Relaxed structures: Ag(111) on LiTaO3(10−10) (lithium niobate structure)

The metal film is strained to fit the substrate, and the learned potential PET-MAD placed it. DFT then relaxed the substrate's upper half and the film's two nearest planes, with the rest of the film rigid.

The substrate's slab alone (12 Li, 36 O and 12 Ta atoms), relaxed in r2SCAN+rVV10:
60
Lattice="-1.7823 4.7951 0 -12.9007 -4.7951 0 0 0 29.4683" pbc="T T F"
O -6.363 -1.895 5.5
O -14.288 -0.325 5.5
Li -4.537 -1.643 6.149
Li -12.741 0.679 6.149
O -10.917 -2.257 6.429
O -5.072 1.772 6.429
O -9.426 0.166 6.499
O -2.361 0.91 6.499
Ta -0.813 -0.091 6.781
Ta -8.908 1.935 6.781
Ta -10.369 -1.19 7.727
Ta -3.961 1.321 7.727
O -8.408 -1.944 7.792
O -2.968 3.173 7.793
O -12.737 -3.861 8.012
O -4.291 -0.567 7.999
O -11.852 0.025 8
O -7.499 1.798 8.011
Li -7.583 -0.162 8.21
Li -1.18 2.362 8.211
O -10.741 -2.365 9.244
O -5.011 1.967 9.244
O -9.138 0.026 9.415
O -2.234 1.204 9.415
Ta -11.43 -4.249 9.463
Li -8.635 -3.21 9.463
Ta -4.98 -1.851 9.463
Li -2.185 -0.812 9.463
O -13.529 -1.327 9.662
O -6.443 -0.639 9.662
O -12.709 -3.587 10.748
Li -11.619 -1.556 10.657
Li -5.147 0.781 10.655
O -7.297 1.606 10.746
O -3.984 -0.784 10.822
O -11.762 0.389 10.822
Ta -8.057 -0.264 10.88
Ta -1.607 2.131 10.88
O -8.454 -2.149 11.057
O -3.136 3.3 11.057
O -13.643 -1.356 12.33
O -6.55 -0.691 12.333
O -9.203 0.367 12.345
O -2.061 0.904 12.344
O -10.87 -2.367 12.43
O -5.112 1.887 12.427
Ta -9.125 -3.372 12.495
Ta -4.444 3.786 12.496
Li -0.191 0.145 13.18
Li -8.296 2.164 13.215
Ta -12.227 -1.645 13.454
Ta -5.664 0.455 13.454
O -8.376 -2.293 13.76
O -3.174 3.454 13.759
O -4.082 -0.504 13.857
O -11.655 0.115 13.856
Li -8.446 -0.436 14.06
Li -2.013 2.003 14.06
O -12.973 -2.933 14.496
O -7.07 0.94 14.504

The substrate's slab alone (12 Li, 36 O and 12 Ta atoms), relaxed in r2SCAN+rVV10:
60
Lattice="-1.7823 4.7951 0 -12.9007 -4.7951 0 0 0 29.4683" pbc="T T F"
O -6.363 -1.895 5.5
O -14.288 -0.325 5.5
Li -4.537 -1.643 6.149
Li -12.741 0.679 6.149
O -10.917 -2.257 6.429
O -5.072 1.772 6.429
O -9.426 0.166 6.499
O -2.361 0.91 6.499
Ta -0.813 -0.091 6.781
Ta -8.908 1.935 6.781
Ta -10.369 -1.19 7.727
Ta -3.961 1.321 7.727
O -8.408 -1.944 7.792
O -2.968 3.173 7.793
O -12.737 -3.861 8.012
O -4.291 -0.567 7.999
O -11.852 0.025 8
O -7.499 1.798 8.011
Li -7.583 -0.162 8.21
Li -1.18 2.362 8.211
O -10.741 -2.365 9.244
O -5.011 1.967 9.244
O -9.138 0.026 9.415
O -2.234 1.204 9.415
Ta -11.43 -4.249 9.463
Li -8.635 -3.21 9.463
Ta -4.98 -1.851 9.463
Li -2.185 -0.812 9.463
O -13.529 -1.327 9.662
O -6.443 -0.639 9.662
Li -11.674 -1.57 10.706
Li -5.192 0.761 10.702
O -12.727 -3.632 10.765
O -3.986 -0.806 10.825
O -11.777 0.404 10.825
O -7.34 1.631 10.765
Ta -8.08 -0.275 10.891
Ta -1.63 2.123 10.891
O -8.395 -2.165 11.079
O -3.101 3.35 11.079
O -13.569 -1.419 12.306
O -6.535 -0.599 12.305
Li -0.165 -0.029 12.294
O -9.207 0.374 12.329
O -2.063 0.898 12.33
Li -8.379 2.31 12.291
Ta -9.159 -3.37 12.561
O -10.934 -2.487 12.559
O -5.217 1.925 12.55
Ta -4.467 3.762 12.56
Ta -12.238 -1.608 13.565
Ta -5.648 0.413 13.561
O -8.403 -2.233 13.729
O -3.15 3.402 13.729
O -4.016 -0.463 13.916
O -11.563 0.116 13.915
Li -8.424 -0.396 14.187
Li -1.97 1.998 14.19
O -13.037 -2.606 14.806
O -6.907 0.662 14.798

The strained film alone (40 Ag atoms), relaxed in r2SCAN+rVV10:
40
Lattice="-1.7823 4.7951 0 -12.9007 -4.7951 0 0 0 29.4683" pbc="T T F"
Ag -11.156 -2.929 16.842
Ag -8.575 -1.97 16.842
Ag -13.337 -1.011 16.842
Ag -5.995 -1.011 16.842
Ag -10.757 -0.052 16.842
Ag -3.415 -0.052 16.842
Ag -8.177 0.907 16.842
Ag -0.835 0.907 16.842
Ag -5.596 1.866 16.842
Ag -3.016 2.825 16.842
Ag -12.121 -4.281 19.206
Ag -9.541 -3.322 19.206
Ag -6.961 -2.363 19.206
Ag -11.722 -1.404 19.206
Ag -4.381 -1.404 19.206
Ag -9.142 -0.445 19.206
Ag -1.801 -0.445 19.206
Ag -6.562 0.514 19.206
Ag -3.982 1.473 19.206
Ag -1.402 2.432 19.206
Ag -12.681 -2.763 21.557
Ag -10.101 -1.804 21.557
Ag -7.521 -0.845 21.557
Ag -12.282 0.114 21.557
Ag -4.94 0.114 21.557
Ag -9.702 1.073 21.557
Ag -2.36 1.073 21.557
Ag -7.122 2.032 21.557
Ag -4.542 2.991 21.557
Ag -1.961 3.95 21.557
Ag -11.094 -3.083 23.91
Ag -8.514 -2.124 23.91
Ag -13.275 -1.164 23.91
Ag -5.933 -1.164 23.91
Ag -10.695 -0.205 23.91
Ag -3.353 -0.205 23.91
Ag -8.115 0.754 23.91
Ag -0.773 0.754 23.91
Ag -5.535 1.713 23.91
Ag -2.954 2.672 23.91
